Relaxed surfaces of GaAl5P6 (P31m)

Miller indices refer to the conventional cell with roughly a = 6.7 Å, c = 6.3 Å. A slab's termination, or an adsorbate's site, needn't be the most stable one. Unless it was free, the lattice is the bulk crystal's, which may come from another functional.

A (10-10) slab (10 Al, 2 Ga and 12 P atoms), relaxed in r2SCAN+rVV10 with the first 8 atoms held:
24
Lattice="6.3423 0 0 0 6.6769 0 0 0 23.5812" pbc="T T F"
Al 3.171 1.114 10.829
P 5.547 1.117 10.829
Ga 0.008 3.338 10.829
P 2.378 3.338 10.829
Al 0.001 0 12.756
P 2.375 0 12.756
P 5.547 4.449 12.752
Al 3.171 4.451 12.756
P 5.587 1.014 6.822
P 2.417 3.445 6.821
Al 3.413 1.465 7.403
Al 0.244 2.994 7.405
Al 6.314 0.036 8.836
Al 3.143 4.422 8.836
P 5.539 4.464 8.894
P 2.367 6.67 8.89
Al 3.149 1.077 14.749
P 5.542 1.123 14.695
P 2.369 3.323 14.694
Al 6.319 3.37 14.745
Al 3.418 4.789 16.18
Ga 0.253 6.333 16.175
P 2.419 0.094 16.762
P 5.599 4.357 16.76

A (10-10) slab (10 Al, 2 Ga and 12 P atoms), relaxed in r2SCAN+rVV10:
24
Lattice="6.3423 0 0 0 6.6769 0 0 0 23.5772" pbc="T T F"
P 2.375 0.101 6.794
P 5.545 4.346 6.808
Al 3.371 4.804 7.397
Al 0.205 6.328 7.395
Al 3.108 1.089 8.802
Ga 6.289 3.363 8.818
P 5.503 1.122 8.888
P 2.335 3.333 8.893
P 2.333 0.006 10.791
Al 6.292 0.006 10.846
P 5.503 4.444 10.8
Al 3.12 4.443 10.852
Al 3.12 1.104 12.725
Al 6.292 3.345 12.731
P 5.503 1.105 12.778
P 2.333 3.345 12.787
P 5.503 4.46 14.689
P 2.335 6.671 14.684
Ga 6.289 0.025 14.759
Al 3.108 4.427 14.775
Al 3.371 1.465 16.181
Al 0.205 2.989 16.182
P 5.545 1.008 16.77
P 2.375 3.44 16.783

A (11-20) slab (20 Al, 4 Ga and 24 P atoms), relaxed in r2SCAN+rVV10 with the first 24 atoms held:
48
Lattice="6.3423 0 0 0 11.5647 0 0 0 25.0727" pbc="T T F"
Al 3.171 0 10.312
P 5.547 0 10.308
Al 3.171 3.856 10.313
P 5.547 3.859 10.315
Al 3.171 7.709 10.313
P 5.547 7.706 10.315
Al 0.001 1.927 11.426
P 2.375 1.927 11.426
Ga 0.008 5.782 11.426
P 2.378 5.782 11.426
Al 0.001 9.637 11.426
P 2.375 9.637 11.426
P 5.547 5.782 13.647
Al 3.171 1.927 13.652
P 5.547 1.923 13.654
Al 3.171 5.782 13.651
Al 3.171 9.638 13.652
P 5.547 9.641 13.654
Ga 0.008 0 14.764
P 2.378 0 14.764
Al 0.001 3.855 14.764
P 2.375 3.855 14.764
Al 0.001 7.71 14.764
P 2.375 7.71 14.764
P 5.664 1.929 6.801
P 5.659 5.782 6.8
P 5.664 9.636 6.801
Al 3.516 1.927 7.462
Al 3.517 5.782 7.465
Al 3.516 9.637 7.462
Ga 6.255 0 8.017
Al 6.255 3.857 8.021
Al 6.255 7.707 8.021
P 2.348 0 8.06
P 2.344 3.855 8.059
P 2.344 7.709 8.059
P 5.511 0 17.016
P 5.515 3.86 17.015
P 5.515 7.705 17.015
Al 3.08 0 17.062
Al 3.085 3.848 17.059
Al 3.085 7.717 17.059
Al 0.342 1.929 17.618
Ga 0.35 5.782 17.606
Al 0.342 9.636 17.618
P 2.486 1.926 18.277
P 2.482 5.782 18.263
P 2.486 9.638 18.277

A (21-30) slab (25 Al, 5 Ga and 30 P atoms), relaxed in r2SCAN+rVV10 with the first 24 atoms held:
60
Lattice="6.3423 0 0 0 17.6654 0 0 0 24.8673" pbc="T T F"
Al 0.001 2.524 10.612
P 2.375 2.524 10.612
Al 3.171 14.3 10.613
P 5.547 14.297 10.615
Al 3.171 10.516 11.341
P 5.547 10.519 11.342
Al 0.001 16.404 11.341
P 2.375 16.404 11.341
Al 3.171 6.73 12.068
P 5.547 6.729 12.065
Ga 0.008 12.618 12.069
P 2.378 12.618 12.069
Al 3.171 2.944 12.798
P 5.547 2.941 12.801
Al 0.001 8.833 12.798
P 2.375 8.833 12.798
Al 0.001 5.047 13.526
P 2.375 5.047 13.526
Al 3.171 16.825 13.527
P 5.547 16.828 13.528
Ga 0.008 1.262 14.255
P 2.378 1.262 14.255
Al 3.171 13.039 14.254
P 5.547 13.038 14.25
P 5.624 15.486 6.817
P 5.662 11.711 7.519
Al 3.457 15.744 7.509
P 2.429 0.127 7.598
Ga 0.267 17.164 8.009
Al 3.52 11.868 8.176
P 5.67 7.944 8.259
Al 6.269 13.812 8.37
P 2.353 13.871 8.393
Al 3.521 8.083 8.904
P 5.67 4.139 9.016
P 2.351 10.09 9.124
Al 6.265 10.065 9.094
Al 3.504 4.293 9.618
Al 3.153 0.414 9.821
P 2.355 6.306 9.849
Ga 6.266 6.275 9.811
P 5.546 0.421 9.875
P 5.526 9.253 15.018
P 2.373 15.142 14.99
Al 6.32 15.149 15.047
Al 3.099 9.294 15.052
Al 0.336 11.27 15.251
P 5.523 5.478 15.739
Al 3.096 5.493 15.778
P 2.498 11.427 15.85
Ga 0.358 7.477 15.954
Al 3.091 1.745 16.506
P 5.519 1.689 16.473
P 2.491 7.618 16.595
Al 0.343 3.695 16.697
Al 3.427 16.066 16.865
P 2.487 3.85 17.347
P 5.597 15.43 17.267
Al 0.28 17.478 17.357
P 2.437 0.08 18.06

A (2-1-13) slab (30 Al, 6 Ga and 36 P atoms), relaxed in r2SCAN+rVV10 with the first 24 atoms held:
72
Lattice="11.5647 0 0 5.7823 11.8546 0 0 0 23.3891" pbc="T T F"
Ga 5.782 6.218 10.548
Al 9.637 6.214 10.542
Al 13.492 6.214 10.542
P 7.71 10.305 10.762
P 11.565 10.306 10.764
P 15.42 10.305 10.762
Al 5.782 11.671 10.838
Al 9.638 11.67 10.839
Al 13.491 11.67 10.839
P 1.923 3.906 11.061
P 5.782 3.911 11.057
P 9.641 3.906 11.061
Al 3.855 3.394 12.328
Al 7.71 3.394 12.328
Ga 11.565 3.398 12.334
P 9.637 7.484 12.548
P 13.492 7.484 12.548
P 5.782 7.486 12.55
Al 7.709 8.85 12.625
Al 15.42 8.85 12.625
Al 11.565 8.851 12.624
P 3.859 1.085 12.847
P 7.706 1.085 12.847
P 11.565 1.091 12.843
P 5.782 3.982 7.004
P 9.636 4.012 6.991
P 13.493 4.012 6.991
P 5.782 9.314 7.26
P 9.593 9.357 7.279
P 13.536 9.357 7.279
Al 10.294 11.507 7.467
Al 12.835 11.507 7.467
Al 3.867 5.083 7.674
Al 7.697 5.083 7.674
Al 11.565 5.099 7.669
Ga 5.782 11.422 7.736
Ga 11.565 9.052 8.617
Al 7.756 9.085 8.687
Al 15.373 9.085 8.687
P 3.84 1.305 8.977
P 7.725 1.305 8.977
P 11.565 1.38 9.029
Al 1.978 2.74 8.964
Al 5.782 2.698 9.003
Al 9.587 2.74 8.964
P 3.867 6.765 9.282
P 7.697 6.765 9.282
P 11.565 6.762 9.29
Ga 5.782 0.544 14.215
Al 1.923 0.685 14.182
Al 9.642 0.685 14.182
P 3.886 4.664 14.28
P 7.679 4.664 14.28
P 11.565 4.826 14.347
Al 5.782 6.058 14.463
Al 9.518 6.105 14.559
Al 13.611 6.105 14.559
P 7.703 10.214 14.579
P 15.427 10.214 14.579
P 11.565 9.984 14.747
Ga 5.782 9.196 15.394
Al 9.493 9.036 15.504
Al 13.637 9.036 15.504
Al 3.871 2.797 15.656
Al 7.694 2.797 15.656
Al 11.565 2.908 15.66
P 5.782 1.665 16.292
P 1.908 1.758 16.266
P 9.657 1.758 16.266
P 5.782 7.232 16.499
P 8.74 7.171 16.504
P 14.39 7.171 16.504
